Relaxed point defects in AgGaTeSe (I212121)

Each is one defect in a periodic cell, named by the atoms that it adds and removes. Nearby atoms may have rearranged, and its site needn't be the most stable one. Unless it was free, the lattice is the bulk crystal's, which may come from another functional.

One interstitial Be atom (Ag12BeGa12Se12Te12, charge +1, atomic moments summing to 0.6 μB), loosely relaxed in r2SCAN+rVV10:
49
Lattice="-3.027 -9.4271 -5.7189 3.027 -9.4271 5.7189 -12.1082 0 0" pbc="T T T"
Ag -8.72 -7.716 -4.47
Ag -2.748 -7.77 -4.427
Ga -5.897 -10.973 -4.347
Ga -12.057 -10.928 -4.334
Te -10.584 -9.275 -2.976
Te -4.51 -9.323 -2.854
Te -13.552 -12.427 -2.764
Te -7.428 -6.132 -2.685
Te -7.367 -12.327 -2.631
Te -1.504 -6.131 -2.62
Ga -6.874 -14.786 -1.988
Ga -12.143 -7.903 -1.422
Ga -12.163 -14.03 -1.251
Ga -6.131 -7.914 -1.349
Ag -9.322 -10.836 -1.157
Ag -9.371 -4.665 -1.223
Ag -3.464 -11.119 -1.042
Ag -3.337 -4.646 -0.971
Se -4.583 -13.237 -0.108
Se -1.444 -9.419 -0.141
Se -7.641 -2.89 -0.053
Se -10.508 -12.851 0.028
Se -10.609 -6.637 -0.008
Se -1.439 -2.939 0.006
Se -4.451 -0.25 0.025
Se -10.552 -0.211 -0.042
Se -7.674 -15.688 0.13
Se -1.407 -15.521 0.069
Se -7.468 -9.348 0.081
Se -4.545 -6.706 0.227
Ag -5.514 -11.142 1.048
Ag 0.309 -4.619 1.177
Ag 0.242 -10.949 1.271
Ga -9.075 -8.009 1.266
Ga -2.658 -8.008 1.34
Ga -2.948 -14.086 1.367
Ga -9.049 -14.184 1.475
Ag -6.043 -4.261 1.478
Be -5.365 -6.542 2.265
Te -7.567 -12.433 2.719
Te -7.754 -6.181 2.677
Te -1.54 -6.164 2.746
Te -4.344 -9.409 2.823
Te -1.509 -12.487 2.872
Te 1.579 -9.292 2.983
Ga -9.065 -10.992 4.32
Ag -6.149 -7.845 4.258
Ga -2.988 -10.999 4.425
Ag -0.163 -7.673 4.553

One interstitial Zn atom (Ag12Ga12Se12Te12Zn, charge +2), loosely relaxed in r2SCAN+rVV10:
49
Lattice="-3.027 -9.4271 -5.7189 3.027 -9.4271 5.7189 -12.1082 0 0" pbc="T T T"
Ag -8.874 -7.773 -4.505
Ag -2.843 -7.771 -4.508
Ga -12.283 -10.976 -4.359
Ga -5.777 -11.076 -4.349
Zn -9.105 -11.077 -4.1
Te -10.814 -9.256 -2.998
Te -4.549 -9.323 -2.91
Te -7.297 -12.571 -2.786
Te -13.573 -6.18 -2.782
Te -7.487 -6.208 -2.762
Te -1.49 -12.501 -2.738
Ga -12.113 -14.166 -1.377
Ag -9.246 -10.949 -1.435
Ga -6.137 -7.931 -1.359
Ga -6.013 -14.337 -1.204
Ag -3.228 -10.953 -1.173
Ga -12.24 -7.774 -1.222
Ag -9.297 -4.728 -1.247
Ag -3.269 -4.707 -1.196
Se -10.518 -12.857 -0.065
Se -1.461 -3.06 -0.063
Se -10.69 -0.274 -0.062
Se -7.624 -15.59 0.032
Se -1.483 -15.533 -0.005
Se -4.528 -12.908 0.044
Se -7.641 -9.309 -0.033
Se -1.52 -9.27 0.047
Se -4.568 -6.641 -0.007
Se -7.574 -2.868 0.017
Se -10.577 -6.6 0.051
Se -4.551 -0.44 0.065
Ag 0.243 -10.976 1.165
Ag -5.867 -10.915 1.15
Ag -5.817 -4.664 1.22
Ag 0.208 -4.681 1.244
Ga -2.949 -14.195 1.384
Ga -9.02 -14.13 1.403
Ga -9.046 -7.928 1.415
Ga -3.007 -7.883 1.381
Te -1.518 -12.506 2.745
Te -7.622 -6.188 2.735
Te -7.565 -12.473 2.782
Te -1.568 -6.232 2.797
Te -4.534 -9.319 2.921
Te 1.515 -9.364 2.963
Ga -3.075 -11.023 4.161
Ga -9.142 -11.058 4.285
Ag -6.299 -7.788 4.489
Ag -0.171 -7.78 4.546

One interstitial Zn atom (Ag12Ga12Se12Te12Zn), loosely relaxed in r2SCAN+rVV10:
49
Lattice="-3.027 -9.4271 -5.7189 3.027 -9.4271 5.7189 -12.1082 0 0" pbc="T T T"
Ga -5.955 -10.92 -4.351
Ag -8.78 -7.787 -4.41
Ag -2.727 -7.732 -4.437
Ga -12.07 -11.003 -4.336
Te -10.618 -9.374 -2.957
Te -4.529 -9.294 -2.89
Te -1.487 -12.473 -2.79
Te -7.424 -12.369 -2.791
Te -7.48 -6.148 -2.676
Te -1.543 -6.135 -2.573
Ga -6.587 -14.728 -1.837
Ga -12.19 -7.967 -1.438
Ga -12.196 -14.089 -1.283
Ga -6.119 -7.911 -1.347
Ag -3.516 -11.162 -1.152
Ag -9.264 -10.957 -1.191
Ag -9.462 -4.681 -1.207
Ag -9.459 -17.081 -1.036
Ag -3.407 -4.545 -0.986
Se -1.5 -9.47 -0.161
Se -4.688 -13.241 -0.139
Se -10.556 -6.758 -0.082
Se -7.675 -2.89 -0.135
Se -10.531 -12.928 0.03
Se -1.489 -2.94 0.031
Se -10.628 -0.298 0.02
Se -4.492 -0.23 -0.04
Se -1.467 -15.543 0.072
Se -7.47 -9.366 0.053
Se -4.488 -6.692 0.082
Se -7.67 -15.661 0.286
Ag 0.463 -4.625 0.987
Ag -5.547 -11.122 1.058
Ag -5.877 -4.31 1.089
Ag 0.239 -10.984 1.202
Ga -3.039 -14.13 1.346
Ga -9.029 -8.026 1.319
Ga -2.676 -8.002 1.324
Ga -9.057 -14.205 1.556
Zn -5.13 -6.518 2.559
Te -1.358 -6.165 2.588
Te -7.599 -12.406 2.747
Te -7.784 -6.15 2.682
Te -1.579 -12.481 2.791
Te -4.42 -9.347 2.823
Te 1.551 -9.348 2.949
Ga -9.133 -11.023 4.336
Ga -3.038 -10.966 4.349
Ag -0.161 -7.687 4.475

One interstitial Zn atom (Ag12Ga12Se12Te12Zn, charge +1, atomic moments summing to 0.6 μB), loosely relaxed in r2SCAN+rVV10:
49
Lattice="-3.027 -9.4271 -5.7189 3.027 -9.4271 5.7189 -12.1082 0 0" pbc="T T T"
Ag -8.802 -7.77 -4.504
Ag -2.811 -7.786 -4.492
Ga -12.079 -10.991 -4.351
Ga -5.958 -10.988 -4.366
Te -10.608 -9.343 -2.995
Te -4.58 -9.314 -2.915
Te -7.444 -12.428 -2.753
Te -1.478 -12.447 -2.773
Te -7.527 -6.176 -2.697
Te -1.496 -6.2 -2.706
Ga -6.163 -14.353 -1.473
Ga -12.169 -7.961 -1.447
Ga -12.222 -14.122 -1.314
Ga -6.125 -7.895 -1.349
Ag -9.327 -10.946 -1.208
Ag -9.464 -4.71 -1.199
Ag -3.406 -11.029 -1.149
Ag -3.261 -4.639 -1.133
Se -1.473 -9.416 -0.104
Se -7.691 -2.931 -0.119
Se -1.522 -15.573 0.02
Se -4.587 -13.07 -0.047
Se -10.554 -12.939 -0.01
Se -7.537 -9.33 0.007
Se -10.632 -6.713 -0.02
Se -1.482 -2.97 0.007
Se -10.609 -0.281 -0.015
Se -4.532 -0.318 -0.002
Se -7.616 -15.618 0.072
Se -4.509 -6.645 0.08
Ag -5.739 -11.023 1.094
Ag 0.364 -4.619 1.099
Ag 0.265 -10.999 1.188
Ga -9.078 -8.01 1.316
Ga -2.789 -7.981 1.294
Ga -2.991 -14.212 1.404
Ag -6.133 -4.364 1.351
Ga -9.043 -14.201 1.456
Te -7.611 -12.449 2.742
Zn -4.92 -6.272 2.681
Te -7.78 -6.219 2.744
Te -1.446 -6.201 2.661
Te -1.556 -12.509 2.768
Te -4.398 -9.391 2.844
Te 1.536 -9.36 2.955
Ga -9.124 -11.023 4.326
Ga -3.034 -11.05 4.345
Ag -6.241 -7.872 4.404
Ag -0.231 -7.787 4.508

One interstitial Cl atom (Ag12ClGa12Se12Te12, charge -1), relaxed in r2SCAN+rVV10:
49
Lattice="-3.027 -9.4271 -5.7189 3.027 -9.4271 5.7189 -12.1082 0 0" pbc="T T T"
Ga -6.037 -11.322 -4.5
Ag -8.786 -7.858 -4.449
Ag -2.885 -7.736 -4.41
Ga -12.114 -10.956 -4.337
Ag -9.329 -13.071 -3.454
Te -4.577 -9.497 -3.077
Te -10.579 -9.408 -2.884
Te -13.538 -12.503 -2.754
Te -13.419 -6.274 -2.742
Te -7.37 -6.287 -2.738
Te -7.175 -12.063 -2.085
Ag -3.519 -5.248 -1.611
Ga -12.137 -14.262 -1.396
Ga -6.08 -8.174 -1.425
Ga -6.094 -14.265 -1.332
Ga -12.053 -7.935 -1.315
Ag -9.186 -4.714 -1.283
Ag -3.296 -11.01 -1.195
Ag -9.649 -11.121 -1
Se -1.349 -2.931 -0.287
Se -1.523 -15.669 -0.09
Se -4.43 -13.069 0.016
Se -7.715 -9.316 -0.003
Se -1.456 -9.345 -0.038
Se -10.604 -6.514 0.043
Se -4.521 -0.369 -0.007
Se -10.518 -0.149 0.014
Se -7.514 -15.645 0.064
Se -4.724 -6.903 0.062
Se -7.65 -2.95 0.06
Se -10.731 -13.089 0.239
Cl -4.242 -3.836 0.534
Ag -5.735 -10.945 0.981
Ag 0.356 -10.839 1.23
Ag 0.093 -4.537 1.196
Ga -2.995 -8.008 1.284
Ga -8.954 -7.751 1.33
Ga -2.857 -14.266 1.38
Ga -8.909 -14.196 1.435
Te -1.479 -12.517 2.71
Te -7.456 -12.448 2.704
Te -1.647 -6.219 2.676
Te -7.467 -6.123 2.763
Te -4.404 -9.5 2.897
Te -10.381 -9.249 2.948
Ga -8.911 -10.937 4.313
Ga -3.012 -11.159 4.377
Ag -0.3 -7.864 4.394
Ag -6.068 -7.828 4.371

One interstitial Cl atom (Ag12ClGa12Se12Te12, charge +1), relaxed in r2SCAN+rVV10:
49
Lattice="-3.027 -9.4271 -5.7189 3.027 -9.4271 5.7189 -12.1082 0 0" pbc="T T T"
Ag -8.954 -7.678 -4.536
Ag -2.925 -7.631 -4.492
Ga -12.095 -10.976 -4.428
Ga -6.079 -10.91 -4.359
Te -10.623 -9.355 -3.053
Te -13.571 -12.593 -3
Te -4.595 -9.326 -2.973
Te -7.553 -12.493 -2.839
Te -7.51 -6.254 -2.715
Te -1.672 -6.13 -2.581
Cl -5.42 -15.734 -1.797
Ga -12.321 -8.063 -1.623
Ag -3.413 -11.297 -1.53
Ga -12.193 -14.186 -1.431
Ag -9.355 -11.005 -1.289
Ga -6.057 -7.947 -1.328
Ag -9.232 -4.806 -1.167
Ga -6.408 -13.875 -0.966
Ag -3.608 -4.686 -0.972
Se -1.593 -9.603 -0.381
Se -7.624 -9.331 -0.063
Se -7.592 -2.907 -0.078
Se -1.695 -2.851 -0.094
Se -1.633 -15.444 -0.028
Se -10.695 -12.868 -0.019
Se -10.792 -6.839 -0.016
Se -10.622 -0.153 0.013
Se -4.567 -0.182 -0.023
Se -4.688 -12.703 0.225
Se -4.569 -6.773 0.193
Se -7.823 -15.407 0.252
Ag -11.524 -4.144 0.342
Ag 0.062 -10.946 1.13
Ga -2.66 -8.075 1.127
Ag -5.881 -4.623 1.076
Ga -3.074 -14.098 1.437
Ga -8.99 -7.973 1.389
Ag -6.01 -10.749 1.509
Ga -9.296 -14.072 1.576
Te -0.67 -6.416 1.824
Te -7.632 -6.202 2.719
Te -1.577 -12.48 2.823
Te -10.508 -9.484 2.829
Te -4.298 -9.175 2.914
Te -7.684 -12.524 2.964
Ga -3.06 -10.946 4.332
Ga -9.135 -10.941 4.435
Ag 0.079 -7.885 4.437
Ag -6.181 -7.733 4.47

One interstitial Cl atom (Ag12ClGa12Se12Te12, atomic moments summing to 0.8 μB), loosely relaxed in r2SCAN+rVV10:
49
Lattice="-3.027 -9.4271 -5.7189 3.027 -9.4271 5.7189 -12.1082 0 0" pbc="T T T"
Ga -6.024 -11.249 -4.472
Ag -2.896 -7.788 -4.517
Ag -8.764 -7.837 -4.446
Ga -12.168 -10.945 -4.349
Ag -9.375 -12.977 -3.49
Te -4.544 -9.477 -3.071
Te -10.618 -9.369 -2.925
Te -13.496 -6.339 -2.782
Te -13.548 -12.503 -2.738
Te -7.36 -6.272 -2.728
Te -7.178 -12.132 -2.137
Ga -12.115 -14.264 -1.419
Ga -6.022 -8.11 -1.431
Ga -6.06 -14.302 -1.292
Ga -12.089 -7.951 -1.291
Ag -3.166 -4.934 -1.324
Ag -9.206 -4.742 -1.262
Ag -3.288 -11.004 -1.188
Ag -9.638 -11.092 -1.1
Se -1.356 -3 -0.186
Se -1.515 -15.652 -0.109
Se -7.655 -9.308 -0.051
Se -10.571 -0.201 -0.052
Se -1.447 -9.393 -0.015
Se -4.581 -6.858 0.008
Se -10.6 -6.562 0.036
Se -7.71 -2.932 0.035
Se -4.516 -0.354 -0.007
Se -7.536 -15.663 0.058
Se -4.44 -13.047 0.052
Se -10.686 -13.062 0.177
Cl -4.428 -3.766 0.506
Ag -5.796 -10.958 1.042
Ag 0.345 -10.886 1.249
Ag 0.161 -4.618 1.245
Ga -2.977 -8.051 1.311
Ga -8.93 -7.799 1.322
Ga -2.85 -14.268 1.383
Ga -8.951 -14.232 1.431
Te -7.505 -12.509 2.723
Te -1.469 -12.518 2.725
Te -1.657 -6.24 2.687
Te -7.47 -6.127 2.716
Te -4.425 -9.5 2.911
Te -10.4 -9.259 2.937
Ga -8.989 -10.994 4.27
Ga -3.02 -11.148 4.382
Ag -0.278 -7.857 4.413
Ag -6.12 -7.826 4.368

One interstitial Fe atom (Ag12FeGa12Se12Te12, charge +2, atomic moments summing to 3.8 μB), relaxed in r2SCAN+rVV10:
49
Lattice="-3.027 -9.4271 -5.7189 3.027 -9.4271 5.7189 -12.1082 0 0" pbc="T T T"
Ag -8.9 -7.707 -4.604
Ag -2.838 -7.794 -4.486
Ga -5.937 -10.982 -4.359
Ga -12.038 -11.036 -4.323
Te -10.617 -9.299 -3.025
Te -4.556 -9.322 -2.883
Te -13.533 -12.517 -2.787
Te -13.556 -6.2 -2.781
Te -7.508 -6.2 -2.795
Te -7.433 -12.425 -2.74
Ga -5.959 -14.076 -1.356
Ga -12.1 -7.879 -1.424
Ga -6.134 -7.889 -1.367
Ga -12.155 -14.124 -1.301
Ag -9.322 -10.909 -1.262
Ag -3.168 -10.98 -1.228
Ag -9.293 -4.706 -1.231
Ag -3.25 -4.733 -1.152
Se -7.585 -15.535 -0.219
Se -1.45 -9.286 -0.065
Se -7.602 -2.963 -0.058
Se -1.493 -15.556 0.004
Se -10.584 -12.834 -0.005
Se -7.569 -9.297 -0.022
Se -10.587 -6.61 0.012
Se -1.538 -3.005 -0.014
Se -4.515 -0.29 0.041
Se -4.475 -12.848 0.073
Se -10.712 -0.433 0.09
Se -4.596 -6.596 0.173
Ag -5.893 -10.932 1.22
Ag 0.228 -4.623 1.155
Ga -9.07 -14.176 1.324
Ag 0.201 -10.927 1.259
Ga -9.058 -7.962 1.321
Ga -2.847 -7.912 1.311
Ag -5.995 -4.458 1.34
Ga -2.925 -14.183 1.412
Te -7.606 -12.536 2.736
Te -1.53 -12.493 2.817
Te -7.664 -6.242 2.797
Te -1.517 -6.18 2.755
Te -4.402 -9.359 2.903
Fe -4.898 -6.432 2.91
Te -10.523 -9.331 2.973
Ga -9.155 -11.108 4.291
Ga -2.989 -11.04 4.408
Ag -6.462 -8.151 4.403
Ag -0.2 -7.792 4.529

One interstitial Fe atom (Ag12FeGa12Se12Te12, charge +4, atomic moments summing to 3.7 μB), loosely relaxed in r2SCAN+rVV10:
49
Lattice="-3.027 -9.4271 -5.7189 3.027 -9.4271 5.7189 -12.1082 0 0" pbc="T T T"
Ag -2.891 -7.849 -4.567
Ag -8.954 -7.806 -4.469
Ga -12.065 -11.066 -4.355
Ga -6.06 -10.842 -4.357
Te -10.646 -9.393 -2.953
Te -4.556 -9.327 -2.889
Te -13.558 -6.294 -2.868
Te -13.594 -12.526 -2.812
Te -7.493 -12.521 -2.785
Te -7.56 -6.185 -2.789
Ga -12.16 -14.174 -1.411
Ga -12.13 -7.899 -1.396
Ga -6.184 -7.869 -1.437
Ag -3.177 -4.713 -1.444
Ga -6.108 -14.192 -1.196
Ag -3.185 -11.002 -1.247
Ag -9.302 -10.92 -1.16
Ag -9.263 -4.698 -1.169
Se -10.578 -12.888 -0.057
Se -7.622 -15.615 -0.015
Se -1.517 -15.536 -0.01
Se -4.539 -12.847 0.018
Se -7.553 -9.263 -0.002
Se -1.496 -9.307 -0.038
Se -10.644 -6.581 0.007
Se -4.446 -6.519 0.026
Se -7.555 -3.011 0.002
Se -1.659 -2.998 0.02
Se -10.639 -0.367 0.016
Se -4.61 -0.249 -0.039
Ag 0.179 -11.02 1.15
Ag -5.921 -10.984 1.23
Ag 0.1 -4.679 1.223
Ga -9.068 -14.187 1.339
Ga -2.981 -8.027 1.35
Ga -9.071 -7.882 1.339
Ag -5.936 -4.718 1.281
Fe -3.051 -4.684 1.275
Ga -2.995 -14.185 1.366
Te -1.596 -12.474 2.718
Te -7.601 -12.584 2.77
Te -7.646 -6.273 2.795
Te -1.58 -6.262 2.83
Te -10.572 -9.413 2.87
Te -4.539 -9.371 2.938
Ga -9.045 -11.013 4.225
Ga -3.106 -11.051 4.324
Ag -6.31 -7.895 4.508
Ag -0.016 -7.889 4.572

One interstitial Fe atom (Ag12FeGa12Se12Te12, atomic moments summing to 2.2 μB), loosely relaxed in r2SCAN+rVV10:
49
Lattice="-3.027 -9.4271 -5.7189 3.027 -9.4271 5.7189 -12.1082 0 0" pbc="T T T"
Ag -8.768 -7.749 -4.554
Ag -2.716 -7.685 -4.472
Ga -5.929 -10.907 -4.364
Ga -12.017 -11.049 -4.32
Te -10.609 -9.301 -3.016
Te -4.522 -9.247 -2.903
Te -13.567 -12.472 -2.764
Te -7.436 -12.252 -2.731
Te -7.502 -6.172 -2.73
Te -1.483 -6.112 -2.621
Ga -6.28 -14.37 -1.672
Ga -12.133 -7.909 -1.425
Ga -12.182 -14.16 -1.333
Ga -6.094 -7.863 -1.327
Ag -3.421 -11.074 -1.189
Ag -9.361 -4.659 -1.186
Ag -9.416 -10.869 -1.146
Ag -3.456 -4.683 -1.045
Se -4.674 -13.083 -0.094
Se -1.465 -9.399 -0.146
Se -4.483 -0.268 -0.061
Se -7.645 -15.669 0.013
Se -1.507 -15.558 0.037
Se -10.565 -12.92 0.004
Se -7.526 -9.313 0.002
Se -10.546 -6.682 -0.015
Se -7.561 -2.97 -0.035
Se -1.564 -2.984 -0.028
Se -10.721 -0.432 0.132
Se -4.572 -6.673 0.25
Ag 0.368 -4.559 1.023
Ag -5.699 -10.97 1.133
Ag 0.269 -10.941 1.207
Ga -3.027 -14.151 1.342
Ga -2.731 -7.982 1.326
Ag -5.727 -4.432 1.256
Ga -9.033 -14.232 1.4
Ga -8.956 -7.924 1.363
Te -1.373 -6.177 2.583
Te -7.586 -12.474 2.722
Te -7.618 -6.108 2.732
Te -1.564 -12.489 2.765
Te -10.488 -9.325 2.949
Te -4.409 -9.274 2.898
Fe -4.945 -6.553 3.107
Ga -9.143 -11.097 4.299
Ga -3.044 -10.999 4.341
Ag -0.192 -7.731 4.462
Ag -6.58 -7.971 4.6

One interstitial Fe atom (Ag12FeGa12Se12Te12, charge +1, atomic moments summing to 2.9 μB), loosely relaxed in r2SCAN+rVV10:
49
Lattice="-3.027 -9.4271 -5.7189 3.027 -9.4271 5.7189 -12.1082 0 0" pbc="T T T"
Ag -2.729 -7.735 -4.508
Ga -5.921 -10.953 -4.361
Ga -12.015 -11.062 -4.324
Te -10.603 -9.281 -3.076
Te -4.532 -9.269 -2.919
Te -13.54 -12.505 -2.785
Te -7.504 -6.207 -2.782
Te -13.523 -6.14 -2.753
Te -7.389 -12.394 -2.75
Ga -12.095 -7.888 -1.459
Ga -5.94 -14.079 -1.388
Ga -12.176 -14.134 -1.306
Ag -9.315 -10.904 -1.308
Ga -6.11 -7.894 -1.341
Ag -3.209 -10.953 -1.243
Ag -9.309 -4.699 -1.232
Ag -3.355 -4.784 -1.064
Se -7.589 -15.492 -0.277
Se -1.406 -9.314 -0.094
Se -7.585 -2.984 -0.052
Se -1.491 -15.542 0.044
Se -10.569 -12.839 -0.039
Se -7.578 -9.307 -0.021
Se -10.585 -6.634 -0.011
Se -1.566 -3.024 -0.024
Se -4.513 -0.272 0.036
Se -4.465 -12.836 0.069
Se -10.756 -0.499 0.142
Se -4.606 -6.67 0.256
Ag -5.87 -17.065 1.052
Ag 0.257 -4.615 1.12
Ag -5.852 -10.891 1.239
Ga -9.024 -14.169 1.291
Ag 0.21 -10.969 1.255
Ga -9.061 -7.961 1.33
Ga -2.783 -7.956 1.333
Ag -5.933 -4.463 1.341
Ga -2.935 -14.161 1.434
Te -7.594 -12.509 2.729
Te -1.462 -6.174 2.737
Te -7.711 -6.204 2.769
Te -1.519 -12.505 2.852
Te -4.369 -9.329 2.927
Te -10.533 -9.347 2.973
Fe -5.137 -6.592 2.966
Ga -9.177 -11.135 4.289
Ga -3.006 -11.024 4.407
Ag -6.628 -8.161 4.476
Ag -0.182 -7.771 4.539

One interstitial Fe atom (Ag12FeGa12Se12Te12, charge +3, atomic moments summing to 3 μB), relaxed in r2SCAN+rVV10:
49
Lattice="-3.027 -9.4271 -5.7189 3.027 -9.4271 5.7189 -12.1082 0 0" pbc="T T T"
Ag -8.954 -7.699 -4.618
Ag -2.844 -7.789 -4.461
Ga -5.927 -10.961 -4.363
Ga -12.053 -11.028 -4.329
Te -10.619 -9.307 -3.027
Te -4.545 -9.32 -2.866
Te -13.539 -12.535 -2.798
Te -13.548 -6.181 -2.791
Te -7.51 -6.236 -2.802
Te -7.407 -12.42 -2.743
Ga -5.932 -14.069 -1.362
Ga -12.093 -7.856 -1.434
Ga -12.163 -14.127 -1.286
Ag -9.293 -10.92 -1.296
Ga -6.119 -7.88 -1.336
Ag -9.251 -4.718 -1.259
Ag -3.143 -10.993 -1.244
Ag -3.232 -4.753 -1.128
Se -7.584 -15.52 -0.261
Se -1.432 -9.287 -0.069
Se -7.604 -2.956 -0.057
Se -1.504 -15.548 0.029
Se -10.586 -12.805 -0.022
Se -7.575 -9.302 -0.019
Se -10.579 -6.578 -0.007
Se -1.537 -2.996 -0.019
Se -4.467 -12.817 0.079
Se -10.738 -0.426 0.104
Se -4.516 -0.253 0.06
Se -4.595 -6.581 0.2
Ag -5.913 -10.94 1.229
Ag 0.197 -4.636 1.163
Ga -9.062 -14.162 1.286
Ag 0.163 -10.967 1.282
Ga -9.071 -7.95 1.307
Ga -2.822 -7.908 1.307
Ga -2.937 -14.161 1.429
Ag -6.021 -4.44 1.382
Te -7.597 -12.552 2.737
Te -7.68 -6.253 2.803
Te -1.484 -6.198 2.768
Te -1.528 -12.51 2.858
Te -4.405 -9.363 2.897
Fe -4.944 -6.507 2.865
Te -10.531 -9.347 2.951
Ga -9.153 -11.102 4.287
Ga -2.984 -11.015 4.43
Ag -6.488 -8.185 4.385
Ag -0.157 -7.812 4.527

One interstitial N atom (Ag12Ga12NSe12Te12, charge -3), loosely relaxed in r2SCAN+rVV10:
49
Lattice="-3.027 -9.4271 -5.7189 3.027 -9.4271 5.7189 -12.1082 0 0" pbc="T T T"
Ga -12.21 -10.928 -4.35
Ag -8.894 -7.716 -4.26
Ag -3.029 -7.869 -4.197
Te -4.793 -9.584 -3.011
Te -10.713 -9.346 -2.869
Te -1.519 -12.426 -2.67
Te -7.357 -6.152 -2.659
Te -1.536 -6.141 -2.676
Te -7.508 -12.377 -2.417
Ga -12.157 -14.217 -1.448
Ga -5.983 -7.995 -1.383
Ga -6.208 -14.264 -1.309
Ga -12.214 -7.852 -1.338
Ag -3.298 -4.489 -1.334
Ag -9.326 -4.629 -1.248
Ag -3.427 -10.924 -1.085
Ag -9.461 -10.904 -1.02
Ga -5.66 -2.002 -0.979
Se -1.452 -15.673 -0.1
Se -1.266 -2.896 -0.061
Se -4.538 -18.839 -0.006
Se -4.54 -13.09 -0.002
Se -10.595 -13.044 0
Se -7.568 -9.278 -0.001
Se -1.511 -9.277 -0.005
Se -4.544 -6.668 -0.002
Se -10.593 -6.579 -0.004
N -4.542 -3.175 -0.002
Se -10.596 -0.059 -0.001
Se -7.628 -15.674 0.096
Se -7.813 -2.896 0.056
Ag 0.377 -10.907 1.018
Ga -3.42 -2.003 0.972
Ag -5.652 -10.927 1.081
Ag 0.248 -4.63 1.244
Ga -2.873 -14.265 1.304
Ga -8.974 -7.854 1.331
Ag -5.789 -4.484 1.332
Ga -9.03 -14.217 1.445
Ga -3.097 -7.993 1.376
Te -1.572 -12.38 2.412
Te -7.562 -12.427 2.667
Te -1.726 -6.15 2.652
Te -7.544 -6.144 2.674
Te -10.475 -9.347 2.864
Te -4.285 -9.584 3.006
Ag -6.051 -7.871 4.195
Ag -0.183 -7.711 4.25
Ga -8.979 -10.928 4.344

One interstitial N atom (Ag12Ga12NSe12Te12, charge -1), loosely relaxed in r2SCAN+rVV10:
49
Lattice="-3.027 -9.4271 -5.7189 3.027 -9.4271 5.7189 -12.1082 0 0" pbc="T T T"
Ag -8.694 -7.771 -4.671
Ag -2.888 -7.941 -4.524
Ga -12.05 -11.065 -4.289
Ga -5.958 -11.097 -4.333
Te -10.662 -9.189 -3.144
Te -7.497 -12.576 -2.863
Te -4.62 -9.399 -2.88
Te -13.586 -6.308 -2.837
Te -7.514 -6.211 -2.774
Te -13.351 -12.583 -2.614
Ag -8.919 -10.65 -1.648
Ga -6.089 -14.191 -1.367
Ga -12.144 -7.917 -1.393
Ag -3.11 -11.036 -1.273
Ga -6.045 -7.816 -1.335
Ag -9.428 -4.667 -1.335
Ag -3.001 -4.657 -1.235
Ga -11.905 -14.259 -1.128
Se -7.674 -3.021 -0.06
Se -7.537 -15.596 -0.047
Se -1.533 -15.587 0.039
N -10.585 -13.571 -0.001
Se -4.54 -12.883 0
Se -10.578 -11.692 0.022
Se -7.489 -9.197 0.014
Se -1.593 -9.195 -0.02
Se -10.595 -6.642 0
Se -4.538 -6.458 -0.002
Se -4.541 -0.457 -0.002
Se -10.595 -0.426 -0.003
Se -1.403 -3.02 0.062
Ga -9.27 -14.273 1.124
Ag -6.071 -4.656 1.232
Ag -5.979 -11.035 1.271
Ga -3.032 -7.815 1.334
Ag 0.356 -4.661 1.338
Ga -2.988 -14.192 1.363
Ga -9.043 -7.919 1.39
Ag -0.176 -10.646 1.645
Te -7.832 -12.597 2.619
Te -7.603 -6.309 2.831
Te -1.561 -6.21 2.771
Te -1.584 -12.58 2.864
Te -4.459 -9.4 2.874
Te 1.583 -9.19 3.142
Ga -9.136 -11.07 4.283
Ga -3.125 -11.098 4.331
Ag -6.194 -7.942 4.514
Ag -0.379 -7.769 4.671

One interstitial N atom (Ag12Ga12NSe12Te12, charge +1), loosely relaxed in r2SCAN+rVV10:
49
Lattice="-3.027 -9.4271 -5.7189 3.027 -9.4271 5.7189 -12.1082 0 0" pbc="T T T"
Ag -2.921 -7.99 -4.502
Ag -8.897 -7.902 -4.5
Ga -12.068 -11.103 -4.31
Ga -6.014 -11.061 -4.319
Te -10.636 -9.391 -2.879
Te -4.627 -9.417 -2.858
Te -13.571 -6.301 -2.918
Te -7.502 -12.609 -2.804
Te -7.54 -6.247 -2.8
Te -13.404 -12.59 -2.635
Ga -6.068 -14.248 -1.351
Ag -8.665 -10.615 -1.423
Ga -12.115 -7.805 -1.378
Ga -6.004 -7.763 -1.359
Ag -9.304 -4.618 -1.355
Ag -3.164 -11.08 -1.265
Ag -2.972 -4.665 -1.276
Ga -12.002 -14.254 -1.133
Se -1.694 -9.064 -0.16
Se -7.618 -2.99 -0.061
Se -7.559 -15.637 -0.035
Se -1.521 -15.638 0.036
N -10.597 -13.452 -0.004
Se -4.539 -12.931 -0.002
Se -10.602 -11.663 -0.009
Se -10.592 -6.511 -0.002
Se -4.538 -6.39 -0.002
Se -10.592 -0.422 -0.001
Se -4.539 -0.383 -0.001
Se -1.462 -2.988 0.059
Se -7.377 -9.062 0.159
Ga -9.19 -14.25 1.127
Ga -3.011 -14.245 1.349
Ag -5.912 -11.08 1.263
Ag -6.103 -4.665 1.273
Ag 0.224 -4.621 1.349
Ag -0.407 -10.607 1.438
Ga -9.069 -7.806 1.373
Ga -3.072 -7.766 1.355
Te -7.783 -12.587 2.627
Te -1.574 -12.609 2.804
Te -1.539 -6.249 2.8
Te -10.542 -9.387 2.884
Te -4.449 -9.417 2.858
Te -7.615 -6.303 2.914
Ga -9.117 -11.105 4.309
Ga -3.064 -11.064 4.319
Ag -6.156 -7.989 4.5
Ag -0.181 -7.902 4.499
